Relaxed crystal structures

Pd7B3 (P63mc), relaxed in r2SCAN:
{"group": "P6_3mc", "cell": {"a": 7.639, "c": 4.879}, "sites": [["Pd", "2b", "1/3", "2/3", 0], ["Pd", "6c", 0.1235, 0.8765, 0.1655], ["Pd", "6c", 0.4543, 0.5457, 0.526], ["B", "6c", 0.1886, 0.8114, 0.7715]]}

Pd13B2 (P-1), relaxed in r2SCAN:
{"group": "P-1", "cell": {"a": 4.899, "b": 6.305, "c": 7.59, "alpha": 65.55, "beta": 88.75, "gamma": 82.6}, "sites": [["Pd", "1a", 0, 0, 0], ["Pd", "2i", 0.0696, 0.5317, 0.3069], ["Pd", "2i", 0.1643, 0.0718, 0.6142], ["Pd", "2i", 0.2317, 0.6108, 0.9256], ["Pd", "2i", 0.3087, 0.1641, 0.2257], ["Pd", "2i", 0.3927, 0.6852, 0.5504], ["Pd", "2i", 0.4582, 0.2343, 0.8492], ["B", "2i", 0.2005, 0.8368, 0.286]]}

Pd6B (C2/c), relaxed in r2SCAN:
{"group": "C2/c", "cell": {"a": 4.942, "b": 8.535, "c": 9.442, "beta": 99.8}, "sites": [["Pd", "8f", 0.1171, 0.0823, 0.1226], ["Pd", "8f", 0.1278, 0.4122, 0.1221], ["Pd", "8f", 0.1285, 0.2469, 0.6224], ["B", "4e", 0, 0.5818, 0.25]]}
